Relaxed structures: amorphous SiO2/HfO2 with an oxide layer of 75% Nd and 25% Ge

Each slab has the added oxide between SiO2 below and HfO2 above. Learned potentials melted, quenched and relaxed it. DFT then relaxed only its middle, for up to 12 steps.

A slab (Ge2Hf24Nd6O109Si24), relaxed in r2SCAN:
165
Lattice="10.5 0 0 0 10.5 0 0 0 30" pbc="T T F"
O 9.397 2.346 5.468
O 0.727 4.237 5.502
O 8.346 4.826 5.476
O 1.41 1.772 5.938
Si 9.644 3.925 5.87
O 10.32 10.194 5.959
O 3.377 3.662 6.146
O 6.551 6.678 6.082
Si 10.37 1.303 6.255
Si 1.814 3.294 6.348
O 2.364 9.515 6.463
Si 7.235 5.285 6.592
O 6.019 4.172 6.737
O 4.699 8.564 6.687
Si 0.819 9.331 6.914
O 4.219 6.012 7.007
Si 4.443 4.417 7.13
Si 5.361 7.169 7.074
O 0.429 7.787 7.242
O 9.6 4.135 7.457
Si 3.451 9.07 7.591
O 9.992 1.498 7.836
O 1.483 3.366 7.947
O 7.773 5.666 8.101
O 2.749 7.837 8.429
O 0.869 9.965 8.414
Si 0.24 4.218 8.576
Si 1.226 7.245 8.591
O 5.928 7.349 8.602
O 4.053 10.207 8.594
O 4.112 3.984 8.654
O 0.948 5.666 8.687
Si 10.428 0.563 9.089
Si 7.076 6.46 9.333
O 8.95 10.423 9.427
O 4.833 1.809 9.731
Si 4.843 0.216 9.919
Si 3.938 3.12 9.989
O 10.406 3.663 10.042
O 0.645 7.804 10.006
O 6.409 10.215 10.076
O 8.091 7.358 10.18
O 0.522 1.155 10.432
O 2.429 2.84 10.45
O 6.487 5.376 10.382
Si 7.85 0.299 10.533
Si 0.889 2.675 10.924
O 7.616 1.837 11.004
O 4.558 3.857 11.273
O 4.121 10.383 11.337
Nd 9.636 7.906 11.477
Si 5.749 4.834 11.695
O 8.675 10.112 11.832
Si 7.029 2.248 12.485
O 0.62 2.832 12.464
O 6.818 3.874 12.544
O 5.032 6.068 12.489
O 2.39 5.305 12.607
O 5.581 1.591 12.738
Si 4.411 0.483 12.839
Si 3.495 6.318 13.13
O 2.944 7.814 13.293
Si 8.904 0.062 13.455
O 3.07 1.035 13.53
O 8.061 1.476 13.512
O 5.003 9.717 13.708
Nd 1.998 3.59 13.986
O 10.376 0.353 14.103
O 8.493 9.121 14.065
Nd 2.005 9.58 14.464
O 3.842 5.624 14.675
O 6.048 7.463 14.928
O 0.053 4.48 15.134
Si 5.304 8.95 15.081
Ge 5.344 5.956 15.532
O 6.67 4.827 15.563
O 3.88 8.669 15.845
O 1.239 8.076 16.009
O 7.84 2.288 16.072
O 6.26 9.699 16.104
Nd 10.083 1.742 16.18
Nd 8.292 8.503 16.243
O 1.923 2.74 16.273
O 4.176 1.135 16.412
Si 10.286 5.25 16.503
Ge 7.469 3.762 16.722
O 9.138 6.386 16.765
O 1.596 0.309 16.861
Si 2.734 1.523 16.925
Hf 2.734 7.51 17.017
O 8.985 10.46 17.024
O 4.636 6.184 17.107
O 1.265 5.606 17.224
O 9.361 4.1 17.459
Nd 5.222 10.396 18.07
O 6.73 4.091 18.297
O 2.944 9.052 18.446
O 7.204 9.051 18.545
O 2.964 1.474 18.632
O 6.954 1.28 18.814
O 10.328 1.387 18.786
O 3.332 4.141 18.939
O 6.783 6.525 18.919
O 10.336 9.196 18.854
Hf 8.48 5.451 19.048
O 3.19 6.647 18.956
Hf 1.436 10.428 19.045
Hf 8.589 10.467 19.009
Hf 4.999 5.39 19.094
Hf 1.644 5.339 19.244
O 10.292 6.297 19.191
O 8.605 3.776 20.178
O 5.062 9.067 20.211
Hf 6.773 2.534 20.324
Hf 3.358 2.622 20.327
Hf 6.822 8.017 20.339
Hf 10.232 2.512 20.437
O 1.291 3.755 20.362
O 5.247 3.856 20.425
Hf 10.292 7.926 20.447
Hf 3.337 8.067 20.426
O 1.585 9.102 20.651
O 8.564 9.088 20.666
O 1.563 1.253 20.797
O 8.557 1.276 20.847
O 4.976 1.394 20.766
O 8.465 6.542 20.842
O 4.979 6.556 20.809
O 1.601 6.559 20.901
O 3.286 2.452 22.489
O 6.786 2.454 22.49
O 10.28 2.456 22.491
O 3.285 7.704 22.501
O 6.787 7.706 22.503
O 10.278 7.707 22.504
O 3.288 5.179 22.693
O 6.789 5.179 22.695
O 10.288 5.181 22.697
O 3.287 10.425 22.687
O 6.788 10.426 22.69
O 10.287 10.428 22.69
Hf 1.537 1.041 22.973
Hf 5.039 1.04 22.973
Hf 8.537 1.044 22.975
Hf 1.538 6.293 22.987
Hf 5.04 6.292 22.986
Hf 8.537 6.297 22.99
Hf 3.288 3.703 24.075
Hf 6.789 3.703 24.078
Hf 10.288 3.705 24.079
Hf 3.287 8.959 24.082
Hf 6.787 8.958 24.084
Hf 10.286 8.96 24.085
O 1.536 2.411 24.443
O 5.037 2.41 24.445
O 8.536 2.411 24.45
O 5.038 4.85 24.508
O 1.541 4.851 24.509
O 8.539 4.852 24.51
O 1.535 7.664 24.457
O 5.036 7.663 24.458
O 8.535 7.664 24.465
O 1.538 10.106 24.503
O 5.036 10.106 24.504
O 8.538 10.107 24.506

A slab (Ge2Hf24Nd6O109Si24), relaxed in r2SCAN:
165
Lattice="10.5 0 0 0 10.5 0 0 0 30" pbc="T T F"
O 9.19 0.723 5.52
O 6.332 1.3 5.499
O 3.861 0.31 5.662
O 1.359 10.039 5.745
O 3.289 8.157 5.926
O 3.444 5.372 6.078
Si 7.74 1.018 6.273
Si 2.856 9.693 6.308
Si 10.483 0.13 6.391
Si 4.929 1.329 6.353
O 4.402 2.863 6.433
Si 3.821 6.833 6.705
O 5.456 6.79 6.722
Si 3.469 4.04 7.028
O 7.414 4.981 6.992
O 1.947 3.514 7.078
O 8.003 7.577 7.088
O 7.447 10.14 7.055
O 9.841 3.925 7.226
O 0.426 1.409 7.261
O 7.867 2.301 7.26
O 9.927 9.384 7.264
Si 6.879 6.454 7.417
Si 0.567 2.962 7.652
Si 8.284 3.799 7.688
Si 8.409 9.022 7.693
O 5.157 0.792 7.886
O 3.045 9.826 7.939
O 3.082 6.84 8.183
O 3.98 4.497 8.533
O 5.314 8.679 8.706
Si 4.472 10.071 8.712
O 6.716 6.516 9.036
O 0.556 2.949 9.27
O 8.104 3.951 9.279
O 8.279 9.181 9.285
Si 3.362 5.806 9.394
Si 5.776 7.559 9.818
O 4.507 6.648 10.348
O 4.297 10.43 10.251
O 2.153 5.689 10.408
O 5.893 3.256 10.47
O 2.334 1.605 10.61
Si 7.516 3.28 10.646
Si 0.836 2.217 10.724
Si 8.255 8.558 10.77
O 9.259 7.361 10.861
O 10.399 0.895 10.987
O 6.642 8.151 11.049
O 8.011 1.816 11.12
Nd 10.388 5.423 11.205
Si 3.399 0.668 11.368
Si 5.029 3.179 11.828
O 0.549 3.311 11.831
O 7.963 4.353 11.779
O 8.477 9.771 11.848
Si 9.054 0.795 11.876
O 4.399 1.711 12.145
O 3.898 4.245 12.2
O 2.846 10.081 12.391
Nd 3.497 6.454 12.684
O 1.153 6.382 13.03
O 6.074 3.331 13.087
Si 7.212 4.589 13.275
O 9.06 5.953 13.259
O 6.298 5.942 13.353
O 9.285 1.122 13.46
Si 10.37 6.434 14.032
O 4.078 8.118 14.296
Nd 7.472 7.612 14.391
Hf 2.915 9.916 14.411
Nd 3.991 3.09 14.505
O 9.977 7.878 14.599
O 0.954 0.041 14.708
O 7.86 4.117 14.652
Si 10.033 0.795 14.868
O 3.757 0.97 15
O 3.26 5.611 14.952
O 0.191 5.371 15.294
O 6.615 9.625 15.374
O 10.166 2.117 15.827
O 9.18 10.196 15.788
Ge 1.828 5.146 15.942
O 2.11 3.431 15.962
O 2.583 8.91 16.158
O 5.09 3.515 16.331
Hf 3.845 7.371 16.276
O 5.938 7.083 16.497
Nd 8.747 4.087 16.606
O 8.426 6.644 16.58
Nd 0.418 8.588 16.582
Ge 7.574 10.326 16.587
O 2.031 6.462 17.058
Hf 1.163 2.126 17.321
O 7.722 1.278 17.516
Si 7.221 7.246 17.474
O 0.763 0.143 17.652
Si 4.488 3.061 17.713
O 0.299 3.884 17.941
O 7.534 8.897 17.854
O 3.128 2.078 18
O 4.072 7.986 18.231
O 5.456 1.998 18.461
O 4.093 4.345 18.633
O 7.525 3.818 18.718
O 0.309 8.458 18.89
O 7.307 6.764 19.028
O 0.54 1.856 19.328
Hf 7.34 1.88 19.493
Hf 0.536 10.396 19.589
O 8.527 0.108 19.86
Hf 3.975 8.785 19.941
O 2.57 10.436 19.945
O 5.316 10.37 19.858
Hf 4.058 1.426 19.953
Hf 0.371 3.755 19.976
O 9.634 5.433 19.994
Hf 7.499 8.866 20.027
O 1.76 5.357 20.095
Hf 0.475 6.951 20.18
Hf 7.529 5.064 20.283
Hf 3.726 4.786 20.49
O 8.972 2.976 20.63
O 5.713 2.509 20.732
O 2.556 2.974 20.65
O 5.643 5.209 20.689
O 2.259 7.885 20.706
O 9.138 7.985 20.724
O 5.737 8.068 20.713
O 0.456 1.292 22.281
O 3.953 1.293 22.283
O 7.455 1.292 22.282
O 0.457 6.543 22.285
O 3.954 6.542 22.286
O 7.452 6.544 22.286
O 0.454 3.814 22.474
O 3.954 3.814 22.479
O 7.455 3.814 22.477
O 0.454 9.064 22.476
O 3.957 9.066 22.475
O 7.453 9.064 22.48
Hf 2.203 2.696 22.767
Hf 5.704 2.697 22.767
Hf 9.204 2.696 22.766
Hf 2.205 7.947 22.769
Hf 5.703 7.945 22.772
Hf 9.204 7.946 22.771
Hf 0.455 0.031 23.863
Hf 3.956 0.031 23.864
Hf 7.455 0.03 23.865
Hf 0.455 5.28 23.864
Hf 3.953 5.28 23.867
Hf 7.454 5.28 23.865
O 2.203 1.32 24.239
O 5.705 1.314 24.234
O 9.204 1.316 24.235
O 2.204 6.571 24.242
O 5.701 6.565 24.242
O 9.204 6.567 24.239
O 2.201 4.129 24.293
O 5.705 4.125 24.296
O 9.205 4.127 24.294
O 2.206 9.38 24.292
O 5.703 9.374 24.301
O 9.205 9.376 24.297

A slab (Ge2Hf24Nd6O109Si24), relaxed in r2SCAN:
165
Lattice="10.5 0 0 0 10.5 0 0 0 29" pbc="T T F"
O 3.067 4.83 5.086
O 5.625 4.54 5.206
O 4.667 7.1 5.154
O 2.52 8.545 5.281
O 5.421 1.825 5.466
O 1.335 2.779 5.495
O 0.708 10.421 5.538
Si 4.436 5.567 5.6
O 0.04 7.7 5.615
O 4.965 9.688 5.598
O 9.241 5.176 5.726
Si 4.02 8.399 5.89
O 3.071 0.876 5.987
O 7.597 3.036 5.965
Si 1.106 8.886 5.998
Si 1.522 1.25 6.101
Si 5.995 3.208 6.07
Si 2.011 4.146 6.128
Si 4.64 0.647 6.232
Si 10.241 6.297 6.393
O 1.077 5.396 6.582
Si 8.636 4.002 6.695
O 4.352 5.691 7.22
O 9.753 3.099 7.436
O 2.792 3.655 7.481
O 3.855 8.33 7.52
O 1.115 1.322 7.646
O 5.402 3.393 7.595
O 1.316 8.785 7.625
O 5.012 0.699 7.816
O 9.558 6.74 7.813
O 7.817 4.798 7.852
Si 4.153 4.334 8.079
Si 10.461 2.067 8.454
Si 2.661 8.774 8.542
Si 8.626 5.834 8.781
O 9.594 0.869 9.204
Si 4.662 0.199 9.287
O 3.128 10.142 9.282
O 7.584 6.769 9.603
O 2.452 7.613 9.629
O 0.575 2.956 9.677
O 3.942 4.318 9.662
O 5.784 9.626 9.848
O 9.63 5.257 9.907
O 5.077 1.286 10.467
Si 9.308 0.472 10.78
O 5.469 5.902 10.84
O 7.722 0.556 11.025
Si 6.179 0.197 11.063
Si 4.195 4.964 11.117
Si 6.917 6.504 11.056
Si 2.778 7.5 11.199
Si 0.508 2.858 11.295
O 9.862 9.509 11.33
Si 9.483 5.442 11.503
O 2.935 5.921 11.542
O 9.965 1.656 11.641
O 4.132 8.254 11.581
O 7.895 5.454 11.855
O 6.762 7.835 11.944
O 1.629 8.264 12.016
O 1.87 2.713 12.065
O 10.307 4.191 12.101
O 10.022 6.848 12.153
O 4.555 3.998 12.322
Si 0.053 8.431 12.345
Si 5.392 8.507 12.539
O 5.73 10.11 12.515
Si 5.095 3.579 13.794
O 6.565 3.012 13.9
O 10.498 8.614 13.947
O 5.124 8.037 14.033
O 0.297 0.929 14.238
O 3.864 2.528 14.238
Nd 1.442 3.036 14.233
O 7.868 0.202 14.48
O 1.991 5.204 14.685
Ge 9.19 1.216 14.899
O 5.12 4.806 14.89
Nd 0.224 6.471 14.893
O 9.25 2.984 15.109
O 3.68 10.164 15.138
Ge 3.884 1.342 15.548
Nd 3.867 6.592 15.489
Nd 6.163 9.671 15.516
Nd 1.272 9.923 15.682
Nd 7.367 4.157 15.76
O 8.906 6.031 16.144
O 5.471 1.453 16.249
O 2.272 1.717 16.198
O 1.696 7.532 16.317
O 5.821 7.559 16.546
O 9.518 0.617 16.574
O 7.372 2.785 17.835
O 3.831 5.655 17.941
O 1.119 10.38 17.934
O 7.099 0.197 17.996
O 3.87 2.895 18.044
O 7.141 5.413 18.023
O 3.886 0.363 18.148
O 0.404 5.409 18.057
Hf 9.032 6.506 18.106
O 3.715 8.075 18.133
Hf 8.963 1.546 18.23
O 0.289 2.514 18.19
Hf 5.525 1.648 18.354
Hf 2.184 1.683 18.364
Hf 1.965 6.95 18.407
Hf 5.579 6.967 18.404
O 10.458 7.934 18.538
O 7.681 7.923 18.645
Hf 3.837 4.318 19.541
Hf 0.311 4.101 19.597
Hf 7.305 4.179 19.63
Hf 3.776 9.483 19.603
Hf 0.501 9.553 19.599
Hf 7.185 9.565 19.63
O 9.117 0.118 19.824
O 8.995 3.017 19.823
O 2.116 3.146 19.828
O 5.612 3.103 19.809
O 5.519 8.414 19.841
O 2.061 8.338 19.939
O 2.122 5.649 20.035
O 9.046 5.584 19.983
O 2.102 0.436 20.116
O 5.588 0.421 20.084
O 5.55 5.627 20.079
O 0.334 4.487 21.727
O 3.831 4.486 21.729
O 7.33 4.487 21.727
O 0.332 9.738 21.725
O 3.831 9.736 21.726
O 7.332 9.737 21.724
O 0.334 1.764 21.92
O 3.833 1.764 21.921
O 7.332 1.763 21.919
O 0.333 7.014 21.921
O 3.832 7.012 21.924
O 7.333 7.013 21.919
Hf 2.082 0.651 22.21
Hf 5.582 0.65 22.209
Hf 9.083 0.651 22.209
Hf 2.082 5.9 22.212
Hf 5.582 5.899 22.212
Hf 9.083 5.9 22.211
Hf 0.333 3.236 23.31
Hf 3.833 3.235 23.311
Hf 7.333 3.235 23.31
Hf 0.333 8.487 23.31
Hf 3.834 8.486 23.311
Hf 7.333 8.486 23.308
O 2.083 2.088 23.735
O 5.583 2.09 23.734
O 9.082 2.088 23.733
O 2.08 4.53 23.687
O 5.582 4.531 23.686
O 9.082 4.529 23.683
O 2.083 7.339 23.736
O 5.584 7.341 23.734
O 9.083 7.339 23.735
O 2.08 9.781 23.684
O 5.583 9.781 23.683
O 9.081 9.78 23.681

A slab (Ge2Hf24Nd6O109Si24), relaxed in r2SCAN:
165
Lattice="10.5 0 0 0 10.5 0 0 0 29" pbc="T T F"
O 4.816 9.271 5.171
O 5.303 1.534 5.297
O 2.946 6.941 5.394
O 7.318 10.379 5.382
O 1.127 8.597 5.485
O 5.71 4.229 5.598
Si 5.718 0.02 5.744
O 1.994 0.681 5.814
O 5.503 6.865 5.879
Si 4.252 7.87 5.887
O 0.053 6.23 5.961
O 3.381 3.003 6.145
O 7.854 5.862 6.097
Si 1.434 7.113 6.08
O 9.991 10.393 6.088
Si 5.011 2.874 6.179
O 0.699 2.908 6.254
Si 1.025 9.971 6.313
Si 8.499 0.38 6.394
O 8.59 2.023 6.372
Si 6.28 5.552 6.385
Si 2.096 2.129 6.57
Si 9.253 5.872 6.929
Si 9.8 2.844 7.101
O 5.594 0.103 7.368
O 3.852 8.416 7.353
O 9.397 4.352 7.468
O 5.571 2.79 7.724
O 1.685 7.072 7.699
O 1.512 9.627 7.843
O 8.112 10.235 7.837
O 6.005 5.307 7.986
O 2.183 1.842 8.175
O 9.069 6.907 8.192
Si 2.499 8.381 8.235
O 10.091 1.973 8.438
Si 6.66 10.375 8.549
Si 5.738 3.947 8.862
O 6.204 8.946 9.182
O 7.298 3.666 9.384
O 2.911 8.627 9.748
O 6.589 0.92 9.763
Si 9 6.911 9.792
Nd 2.586 0.523 9.871
Si 9.956 1.786 10.078
O 4.749 4.18 10.058
O 9.4 5.397 10.166
O 7.5 7.042 10.342
Si 8.342 4.21 10.44
O 9.865 8.064 10.526
Si 6.443 8.228 10.611
O 8.945 0.633 10.723
O 0.856 1.63 10.86
O 9.364 3.061 10.882
Si 7.367 0.477 11.137
O 5.22 7.533 11.359
O 7.125 9.416 11.531
O 4.188 0.38 11.642
O 1.338 9.576 11.552
O 7.464 4.587 11.766
Si 0.321 8.386 11.789
O 1.205 6.966 12.016
Nd 5.04 5.075 12.143
O 6.649 1.341 12.306
Nd 3.346 8.549 12.257
Si 4.999 1.44 12.578
O 4.518 2.943 12.658
O 1.288 4.396 12.946
O 9.49 5.89 12.914
Si 0.615 5.818 13.062
Nd 0.64 2.297 13.195
Si 8.201 4.95 13.19
O 10.209 8.588 13.315
O 3.743 6.501 13.474
O 8.855 3.55 13.723
O 6.967 5.634 13.937
O 4.826 0.811 14.127
O 2.145 0.952 14.162
O 2.226 8.534 14.449
O 0.874 6.481 14.581
Si 0.65 8.207 14.608
Si 3.431 0.945 15.11
O 8.306 1.227 15.092
Hf 3.043 6.585 15.315
Ge 8.727 2.855 15.381
Nd 6.496 0.077 15.719
O 10.468 3.075 15.758
O 4.095 5.02 15.919
O 3.43 2.324 15.952
O 10.481 8.592 15.983
O 7.491 3.845 16.114
Nd 6.398 6.28 16.055
O 4.527 7.684 16.122
O 3.911 10.299 16.154
O 7.3 8.484 16.261
Hf 4.032 3.512 17.346
O 2.141 7.283 17.271
O 5.828 2.13 17.533
Hf 3.764 8.816 17.634
O 2.11 4.365 17.708
O 8.956 10.063 17.735
O 8.99 2.295 17.812
Hf 0.225 3.498 17.757
O 5.718 4.75 17.834
O 9.197 4.852 17.774
O 1.994 9.855 17.849
Hf 0.282 8.667 17.95
O 5.804 9.85 17.869
Ge 7.517 8.799 18.065
Hf 7.356 3.431 18.161
O 8.955 7.705 18.394
O 6.517 7.33 18.468
O 3.696 1.941 18.908
O 0.612 1.918 18.976
Hf 2.222 5.954 19.077
O 3.873 7.222 19.111
Hf 5.544 0.852 19.206
Hf 2.163 0.695 19.328
Hf 9.113 0.821 19.253
O 0.6 7.151 19.335
Hf 5.469 5.996 19.399
Hf 9.325 6.009 19.36
O 7.293 1.925 19.614
O 0.401 4.653 19.709
O 3.846 4.702 19.73
O 7.458 9.815 19.724
O 0.281 9.957 19.737
O 3.908 9.965 19.69
O 7.436 4.858 19.764
O 2.137 0.599 21.391
O 5.633 0.595 21.393
O 9.138 0.594 21.398
O 2.139 5.849 21.399
O 5.635 5.845 21.402
O 9.134 5.844 21.402
O 2.132 3.322 21.594
O 5.633 3.321 21.593
O 9.138 3.318 21.593
O 2.133 8.573 21.597
O 5.636 8.568 21.592
O 9.135 8.569 21.588
Hf 0.385 4.433 21.886
Hf 3.884 4.435 21.887
Hf 7.387 4.434 21.884
Hf 0.384 9.685 21.878
Hf 3.886 9.683 21.88
Hf 7.384 9.684 21.879
Hf 2.134 1.846 22.979
Hf 5.633 1.847 22.977
Hf 9.135 1.848 22.98
Hf 2.134 7.099 22.983
Hf 5.636 7.096 22.984
Hf 9.135 7.101 22.981
O 7.378 0.556 23.349
O 0.392 0.552 23.352
O 3.886 0.552 23.351
O 0.383 2.993 23.412
O 3.881 2.993 23.407
O 7.386 2.995 23.404
O 0.391 5.805 23.355
O 3.885 5.802 23.361
O 7.387 5.804 23.357
O 0.38 8.246 23.406
O 3.886 8.242 23.405
O 7.386 8.246 23.405

A slab (Ge2Hf24Nd6O109Si24), relaxed in r2SCAN:
165
Lattice="10.5 0 0 0 10.5 0 0 0 29" pbc="T T F"
O 3.835 1.949 5.184
O 5.42 7.312 5.183
O 7.179 9.641 5.344
O 4.566 9.791 5.266
O 4.214 4.76 5.431
O 2.009 0.063 5.617
O 2.869 7.014 5.722
O 0.617 8.298 5.674
Si 5.799 8.831 5.749
O 9.753 10.49 5.676
Si 3.579 0.453 5.827
O 0.619 5.64 5.81
Si 4.319 6.324 5.926
O 7.817 1.751 6.033
Si 3.627 3.347 6.03
Si 8.202 0.136 6.156
O 2.006 3.444 6.208
Si 0.658 9.84 6.172
O 9.778 3.491 6.318
Si 1.352 7.005 6.27
Si 0.667 4.243 6.64
Si 8.435 2.931 7.018
O 5.976 8.555 7.342
O 3.978 0.544 7.405
O 4.425 3.103 7.426
O 7.401 4.099 7.541
O 4.625 6.351 7.529
O 0.725 9.852 7.781
O 8.092 10.269 7.751
O 1.272 7.04 7.904
O 0.771 4.534 8.239
Si 4.677 1.736 8.264
O 8.822 2.155 8.385
Si 5.634 7.336 8.355
O 6.238 1.427 8.588
Si 7.788 0.97 8.799
O 6.863 6.361 8.805
Si 6.971 4.758 8.988
Si 0.822 5.993 8.965
Si 1.277 9.808 9.336
O 2.472 8.726 9.463
O 5.538 4.278 9.585
O 9.866 6.379 9.562
O 1.955 0.757 9.695
O 4.939 7.844 9.686
O 4.053 2.151 9.762
O 8.203 4.402 10.027
O 1.906 6.096 10.132
O 7.916 0.379 10.285
Si 3.773 8.654 10.456
O 4.264 10.226 10.478
O 0.237 9.524 10.566
Si 3.216 0.945 10.698
Si 4.609 3.546 10.707
Si 9.298 5.401 10.697
O 3.11 4.117 11.04
O 0.18 4.579 11.27
Si 1.847 5.079 11.359
O 7.386 8.405 11.415
Si 7.621 10.012 11.642
O 5.456 3.06 11.902
O 8.569 6.058 11.947
O 3.508 8.125 11.92
O 0.319 1.269 11.957
Si 0.108 10.195 12.098
O 3.129 1.432 12.173
Si 7.386 7.123 12.441
O 9.005 10.053 12.536
O 6.57 0.163 12.626
O 5.96 6.489 12.692
O 2.035 5.786 12.778
Nd 9.718 2.875 12.863
O 0.873 9.539 13.342
Nd 4.929 1.59 13.58
Nd 4.106 7.144 13.798
O 8.007 7.577 13.884
O 7.915 2.331 13.982
O 0.561 3.866 14.301
Ge 1.35 5.36 14.421
O 0.203 6.706 14.699
O 5.333 3.455 14.845
O 5.457 9.658 14.777
Nd 7.81 10.213 14.837
Ge 8.967 6.708 15.134
O 2.859 5.593 15.205
Hf 7.085 3.333 15.49
O 8.305 5.15 15.558
Nd 0.859 9.319 15.567
O 3.461 0.756 15.67
O 3.267 8.557 15.682
Si 4.268 9.86 15.818
O 9.046 8.269 16.009
O 9.707 0.31 16.244
O 7.122 1.396 16.185
O 4.675 9.868 17.421
Nd 3.325 4.736 17.457
O 1.926 2.751 17.602
O 4.586 2.784 17.566
O 7.145 3.419 17.586
O 4.619 6.685 17.557
O 1.937 6.757 17.638
Hf 8.563 1.308 17.686
O 9.655 3.065 17.664
O 9.803 6.389 17.713
O 7.531 9.836 17.736
O 1.989 9.928 17.651
O 7.277 6.476 17.784
Hf 3.323 1.298 17.87
Hf 8.51 8.064 18.047
Hf 3.352 8.157 18.023
Hf 8.615 4.794 18.15
O 10.09 1.037 19.108
Hf 0.674 2.963 19.154
Hf 5.868 2.985 19.17
Hf 0.751 6.434 19.209
Hf 5.857 6.47 19.227
O 10.128 8.437 19.15
Hf 6.041 9.99 19.209
O 4.841 4.726 19.322
Hf 0.85 10.024 19.324
O 4.792 1.104 19.369
O 7.35 1.313 19.502
O 2.024 4.738 19.542
O 4.819 8.324 19.471
O 10.06 4.7 19.56
O 2.124 1.236 19.671
O 7.348 4.75 19.738
O 2.129 8.229 19.722
O 7.342 8.221 19.73
O 0.955 2.984 21.343
O 6.201 3 21.341
O 0.959 6.487 21.344
O 6.204 6.49 21.342
O 0.952 9.993 21.337
O 6.203 9.987 21.334
O 3.48 2.994 21.541
O 8.729 2.993 21.536
O 3.482 6.491 21.537
O 8.734 6.488 21.531
O 3.479 9.992 21.529
O 8.726 9.989 21.541
Hf 2.364 1.241 21.823
Hf 7.617 1.242 21.823
Hf 2.367 4.742 21.829
Hf 7.613 4.742 21.826
Hf 2.367 8.242 21.821
Hf 7.616 8.237 21.823
Hf 4.95 2.993 22.927
Hf 10.201 2.989 22.925
Hf 4.952 6.492 22.927
Hf 10.2 6.487 22.924
Hf 4.95 9.991 22.918
Hf 10.203 9.988 22.922
O 0.994 1.237 23.297
O 3.803 1.24 23.349
O 6.243 1.243 23.29
O 0.993 4.737 23.299
O 6.244 4.744 23.301
O 0.994 8.244 23.291
O 3.803 8.245 23.348
O 6.244 8.242 23.294
O 9.054 1.242 23.35
O 3.803 4.745 23.358
O 9.052 4.742 23.353
O 9.054 8.234 23.35
